Relaxed structures: I-4 ZnIn2Se4(100) on F-43m ZnSe(100)

1 cell of ZnIn2Se4(100) on 4 of ZnSe(100), with [010] along [001]; the film is strained by −1.1% and −2.2% in the plane and +2.0% along its normal. The learned potential PET-MAD placed the film on the substrate, for up to three pairs of terminations. DFT then relaxed up to 6 Å on each side of the interface, with the rest of the substrate held and the rest of the film rigid, and the same atoms of each slab alone.

The interface (16 In, 60 Se and 36 Zn atoms), relaxed in r2SCAN+rVV10:
112
Lattice="3.9914 3.9914 0 -7.9828 7.9828 0 0 0 57.6" pbc="T T F"
Se -0.01 1.993 7.038
Se -4.001 5.985 7.038
Zn -0.003 0.492 8.764
Zn 0 3.499 8.761
Zn -3.995 4.484 8.764
Zn -3.992 7.491 8.761
Se -1.997 3.993 10.081
Se 1.991 3.994 10.084
Se -5.989 7.984 10.081
Se -2.001 7.985 10.084
Zn -1.974 5.989 11.511
Zn 1.976 5.99 11.513
Zn -5.965 9.981 11.511
Zn -2.016 9.982 11.513
Se 0 1.996 12.918
Se -3.991 5.987 12.918
Se 0 5.987 12.918
Se -3.991 9.979 12.918
Zn 0 0 14.329
Zn -3.991 3.991 14.329
Zn 0 3.991 14.329
Zn -3.991 7.983 14.329
Se -1.996 3.991 15.74
Se 1.996 3.991 15.74
Se -5.987 7.983 15.74
Se -1.996 7.983 15.74
Zn -1.996 1.996 17.151
Zn 1.996 1.996 17.151
Zn -5.987 5.987 17.151
Zn -1.996 5.987 17.151
Se 0 1.996 18.562
Se -3.991 5.987 18.562
Se 0 5.987 18.562
Se -3.991 9.979 18.562
Zn 0 0 19.974
Zn -3.991 3.991 19.974
Zn 0 3.991 19.974
Zn -3.991 7.983 19.974
Se -1.994 3.992 21.383
Se 1.996 3.991 21.381
Se -5.988 7.978 21.381
Se -1.995 7.982 21.381
Zn -5.962 5.984 22.794
Zn -1.997 5.988 22.8
Zn 1.973 5.986 22.786
Zn -5.975 9.976 22.775
Se 0.003 1.994 24.184
Se -3.985 5.984 24.208
Se -0.001 6.015 24.208
Se -3.986 9.95 24.193
Zn -7.925 7.967 25.538
Zn -0.153 3.996 25.559
Zn -3.829 7.971 25.639
Zn -0.053 8.006 25.694
Se 1.982 3.999 26.92
Se -5.956 7.857 26.986
Se -2.013 4.236 27.055
Se -1.976 7.825 27.125
Zn -1.99 9.801 28.445
In -2.018 2.145 28.496
In -5.962 9.925 28.545
Se -3.87 5.971 29.729
Se -0.209 5.88 29.865
Se -3.864 10.173 30.008
Se -0.015 1.857 30.127
Zn 0.033 3.978 31.39
In -3.998 7.961 31.379
In 0.002 7.976 31.384
Se 2.139 3.973 32.642
Se -6.193 7.879 32.763
Se -1.891 4.179 32.904
Se -1.999 7.841 33.028
In 1.997 5.979 34.284
Zn -1.986 9.95 34.285
In -5.981 9.962 34.294
Se -3.877 5.972 35.551
Se -0.185 5.878 35.676
Se -3.887 10.167 35.814
Se -0.003 1.854 35.938
Zn 0.01 3.962 37.194
In -3.99 7.974 37.193
In 0.007 7.966 37.204
Se 2.11 3.977 38.461
Se -6.172 7.874 38.586
Se -1.891 4.179 38.724
Se -1.999 7.841 38.847
In 1.997 5.979 40.103
Zn -1.986 9.95 40.104
In -5.981 9.962 40.114
Se -3.877 5.972 41.37
Se -0.185 5.878 41.496
Se -3.887 10.167 41.633
Se -0.003 1.854 41.757
Zn 0.01 3.962 43.014
In -3.99 7.974 43.013
In 0.007 7.966 43.023
Se 2.11 3.977 44.28
Se -6.172 7.874 44.405
Se -1.891 4.179 44.543
Se -1.999 7.841 44.666
Zn -5.971 5.981 45.919
In 1.973 5.97 45.925
In -5.994 9.961 45.924
Se -3.921 5.762 47.239
Se -0.184 5.996 47.343
Se -3.908 10.179 47.465
Se 0 1.841 47.58
In -3.407 7.881 48.503
Zn -0.494 3.987 48.591
In -3.88 3.885 49.217
Se -1.751 3.913 50.527
Se -2.06 8.1 50.571

The strained slab of I-4 ZnIn2Se4(100) alone (16 In, 32 Se and 8 Zn atoms), relaxed in r2SCAN+rVV10:
56
Lattice="3.9914 3.9914 0 -7.9828 7.9828 0 0 0 38.4" pbc="T T F"
Se 1.853 4.039 7.279
Se -5.905 7.715 7.322
In -5.898 9.85 8.613
In 2.099 5.382 9.348
Zn -6.024 6.481 9.273
Se -3.864 5.971 10.27
Se -0.202 5.898 10.385
Se -4.04 10.159 10.519
Se 0.215 1.916 10.612
In -3.983 3.986 11.935
Zn -0.007 3.966 11.927
In -3.986 7.993 11.92
Se 2.12 3.982 13.186
Se -6.183 7.869 13.311
Se -1.89 4.178 13.45
Se -1.997 7.84 13.573
In 1.999 5.978 14.829
Zn -1.984 9.949 14.83
In -5.979 9.961 14.84
Se -3.876 5.971 16.096
Se -0.183 5.877 16.222
Se -3.885 10.166 16.359
Se -0.002 1.853 16.483
Zn 0.011 3.961 17.74
In -3.989 7.973 17.739
In 0.008 7.965 17.749
Se 2.111 3.976 19.006
Se -6.171 7.873 19.131
Se -1.89 4.178 19.269
Se -1.997 7.84 19.393
In 1.999 5.978 20.648
Zn -1.984 9.949 20.649
In -5.979 9.961 20.659
Se -3.876 5.971 21.916
Se -0.183 5.877 22.041
Se -3.885 10.166 22.179
Se -0.002 1.853 22.302
Zn 0.011 3.961 23.559
In -3.989 7.973 23.558
In 0.008 7.965 23.569
Se 2.111 3.976 24.825
Se -6.171 7.873 24.951
Se -1.89 4.178 25.088
Se -1.997 7.84 25.212
Zn -5.97 5.98 26.465
In 1.974 5.969 26.471
In -5.993 9.96 26.47
Se -3.919 5.761 27.784
Se -0.182 5.995 27.888
Se -3.906 10.178 28.011
Se 0.002 1.84 28.125
In -3.406 7.88 29.048
Zn -0.493 3.986 29.136
In -3.878 3.884 29.762
Se -1.749 3.912 31.073
Se -2.059 8.099 31.117

The interface (16 In, 60 Se and 36 Zn atoms), relaxed in r2SCAN+rVV10:
112
Lattice="3.9914 3.9914 0 -7.9828 7.9828 0 0 0 57.6" pbc="T T F"
Zn 1.99 2.002 7.102
Zn -2.001 5.994 7.102
Se -0.246 1.996 7.225
Se -4.238 5.988 7.225
Se 0.238 5.988 7.221
Se -3.754 9.979 7.221
Zn -0.005 3.993 8.688
Zn 3.988 3.991 8.688
Zn -3.996 7.985 8.688
Zn -0.004 7.982 8.688
Se -2 4.002 10.117
Se 1.991 3.98 10.116
Se -5.991 7.994 10.117
Se -2.001 7.972 10.116
Zn -1.996 1.996 11.528
Zn 1.996 1.996 11.528
Zn -5.987 5.987 11.528
Zn -1.996 5.987 11.528
Se 0 1.996 12.94
Se -3.991 5.987 12.94
Se 0 5.987 12.94
Se -3.991 9.979 12.94
Zn 0 0 14.351
Zn -3.991 3.991 14.351
Zn 0 3.991 14.351
Zn -3.991 7.983 14.351
Se -1.996 3.991 15.762
Se 1.996 3.991 15.762
Se -5.987 7.983 15.762
Se -1.996 7.983 15.762
Zn -1.996 1.996 17.173
Zn 1.996 1.996 17.173
Zn -5.987 5.987 17.173
Zn -1.996 5.987 17.173
Se 0 1.996 18.584
Se -3.991 5.987 18.584
Se 0 5.987 18.584
Se -3.991 9.979 18.584
Zn -3.974 3.99 20.003
Zn 0.003 3.991 19.993
Zn 3.988 3.993 20.002
Zn -3.985 7.982 19.985
Se -1.978 3.968 21.41
Se 1.989 4.017 21.4
Se -1.999 7.947 21.409
Se -5.969 8.016 21.404
Zn 1.965 2.059 22.843
Zn -2 9.979 22.768
Zn -1.979 1.992 22.877
Zn -1.957 5.929 22.851
Se 0.013 1.8 24.289
Se -4.013 5.746 24.267
Se 0.012 6.148 24.306
Zn -3.996 7.988 24.286
Se -3.962 10.227 24.265
Zn 0.047 3.969 25.16
Se -2.239 4.037 26.644
Se 2.108 3.764 26.757
In 2.045 5.914 28.061
In -1.896 5.517 28.639
Zn 1.891 2.457 28.671
Se -3.898 9.996 29.624
Se -4.208 5.949 29.729
Se -0.085 2.214 29.941
Se 0.169 5.955 30.015
Zn -4.009 4.041 31.292
In 3.969 4.011 31.301
In -3.999 8.011 31.299
Se -1.889 4.031 32.558
Se 1.77 3.92 32.685
Se -1.908 8.217 32.82
Se -6.007 7.887 32.943
In -2.006 2.025 34.21
Zn 1.989 2.012 34.2
In -2.011 6.024 34.199
Se -3.894 10.009 35.466
Se -4.193 5.924 35.592
Se 0.088 2.229 35.73
Se -0.02 5.891 35.853
In -0.015 0.037 37.109
Zn -3.998 4.008 37.11
In -4.002 8.012 37.119
Se -1.898 4.022 38.376
Se 1.794 3.928 38.502
Se -1.908 8.217 38.639
Se -6.007 7.887 38.763
In -2.006 2.025 40.029
Zn 1.989 2.012 40.02
In -2.011 6.024 40.019
Se -3.894 10.009 41.286
Se -4.193 5.924 41.411
Se 0.088 2.229 41.549
Se -0.02 5.891 41.672
In -0.015 0.037 42.928
Zn -3.998 4.008 42.929
In -4.002 8.012 42.939
Se -1.898 4.022 44.196
Se 1.794 3.928 44.321
Se -1.908 8.217 44.459
Se -6.007 7.887 44.582
In -2.02 2.023 45.84
Zn 1.995 2.035 45.835
In -2.036 6.016 45.841
Se -3.938 9.799 47.154
Se -4.192 6.042 47.259
Se 0.067 2.241 47.381
Se -0.017 5.878 47.495
In -7.415 7.926 48.418
Zn -0.511 8.024 48.506
In -3.897 7.922 49.132
Se -1.768 7.95 50.443
Se -6.068 8.145 50.487
